Relaxed surfaces of GeZnRhLi (F-43m)

Miller indices refer to the conventional cell with roughly a = 5.9 Å. A slab's termination, or an adsorbate's site, needn't be the most stable one. Unless it was free, the lattice is the bulk crystal's, which may come from another functional.

A (111) slab (3 Ge, 3 Li, 3 Rh and 3 Zn atoms), relaxed in RPBE with the first 4 atoms held:
12
Lattice="4.3234 0 0 -2.1617 3.7441 0 0 0 24.0476" pbc="T T F"
Zn 2.162 1.248 10.7
Rh 0 0 11.583
Ge 0 2.496 12.465
Li 2.162 1.248 13.348
Zn 0 2.496 7.188
Rh 2.162 1.248 8.163
Ge 0 0 8.583
Li 0 2.496 9.798
Zn 0 0 14.201
Rh 0 2.496 15.202
Ge 2.162 1.248 15.899
Li 0 0 16.829

A (111) slab with H added as an adsorbate (9 Ge, 1 H, 9 Li, 9 Rh and 9 Zn atoms), relaxed in RPBE with the first 24 atoms held:
37
Lattice="0 7.4883 0 -6.4851 3.7441 0 0 0 24.0476" pbc="T T F"
Li 0 0 5.969
Li -2.162 3.744 5.969
Li -4.323 7.488 5.969
Ge -2.162 1.248 6.898
Ge -4.323 4.992 6.898
Ge 0 4.992 6.898
Rh -4.323 2.496 7.595
Rh 0 2.496 7.595
Rh -2.162 6.24 7.595
Zn 0 0 8.596
Zn -2.162 3.744 8.596
Zn -4.323 7.488 8.596
Li -2.162 1.248 9.45
Li -4.323 4.992 9.45
Li 0 4.992 9.45
Ge -4.323 2.496 10.333
Ge 0 2.496 10.333
Ge -2.162 6.24 10.333
Rh 0 0 11.215
Rh -2.162 3.744 11.215
Rh -4.323 7.488 11.215
Zn -2.162 1.248 12.098
Zn -4.323 4.992 12.098
Zn 0 4.992 12.098
Li -4.371 2.531 13.018
Li -6.479 6.182 13.018
Li -2.138 6.254 13.029
Ge -2.173 3.718 14.148
Ge -4.352 7.491 14.148
Ge -0.025 7.474 14.448
Rh -0.033 4.964 14.615
Rh -2.203 8.722 14.615
Rh -4.327 4.99 14.777
Zn -0.052 2.522 15.606
Zn -2.171 6.235 15.644
Zn -4.327 9.926 15.606
H -3.746 5.325 16.302

A (111) slab with H added as an adsorbate (9 Ge, 1 H, 9 Li, 9 Rh and 9 Zn atoms), relaxed in RPBE with the first 24 atoms held:
37
Lattice="0 7.4883 0 -6.4851 3.7441 0 0 0 24.0476" pbc="T T F"
Li 0 0 5.969
Li -2.162 3.744 5.969
Li -4.323 7.488 5.969
Ge -2.162 1.248 6.898
Ge -4.323 4.992 6.898
Ge 0 4.992 6.898
Rh -4.323 2.496 7.595
Rh 0 2.496 7.595
Rh -2.162 6.24 7.595
Zn 0 0 8.596
Zn -2.162 3.744 8.596
Zn -4.323 7.488 8.596
Li -2.162 1.248 9.45
Li -4.323 4.992 9.45
Li 0 4.992 9.45
Ge -4.323 2.496 10.333
Ge 0 2.496 10.333
Ge -2.162 6.24 10.333
Rh 0 0 11.215
Rh -2.162 3.744 11.215
Rh -4.323 7.488 11.215
Zn -2.162 1.248 12.098
Zn -4.323 4.992 12.098
Zn 0 4.992 12.098
Li -4.298 2.498 13.03
Li -2.189 6.224 13.023
Li -6.471 6.261 13.03
Ge -0.004 7.486 14.158
Ge -2.14 3.751 14.333
Ge -4.306 7.504 14.333
Rh -2.137 1.255 14.626
Rh -6.466 8.754 14.626
Rh -4.332 4.987 14.79
Zn -0.009 2.498 15.629
Zn -2.11 6.27 15.614
Zn -4.326 9.976 15.629
H -4.598 4.834 16.388

A (111) slab with H added as an adsorbate (9 Ge, 1 H, 9 Li, 9 Rh and 9 Zn atoms), relaxed in RPBE with the first 24 atoms held:
37
Lattice="0 7.4883 0 -6.4851 3.7441 0 0 0 24.0476" pbc="T T F"
Zn -4.323 2.496 5.938
Zn 0 2.496 5.938
Zn -2.162 6.24 5.938
Rh -2.162 1.248 6.913
Rh -4.323 4.992 6.913
Rh 0 4.992 6.913
Ge 0 0 7.333
Ge -2.162 3.744 7.333
Ge -4.323 7.488 7.333
Li -4.323 2.496 8.548
Li 0 2.496 8.548
Li -2.162 6.24 8.548
Zn -2.162 1.248 9.45
Zn -4.323 4.992 9.45
Zn 0 4.992 9.45
Rh 0 0 10.333
Rh -2.162 3.744 10.333
Rh -4.323 7.488 10.333
Ge -4.323 2.496 11.215
Ge 0 2.496 11.215
Ge -2.162 6.24 11.215
Li -2.162 1.248 12.098
Li -4.323 4.992 12.098
Li 0 4.992 12.098
Zn -6.393 3.69 12.99
Zn -2.255 3.691 12.989
Zn -4.323 7.595 12.989
Rh 0 2.496 13.871
Rh -2.162 6.24 13.874
Rh -4.324 9.984 14.431
Ge -2.102 1.214 14.654
Ge -0.06 4.957 14.655
Ge -4.324 5.061 14.654
Li -2.168 3.741 15.639
Li -4.323 7.495 15.639
Li -6.48 11.228 15.639
H -4.325 9.983 16.036
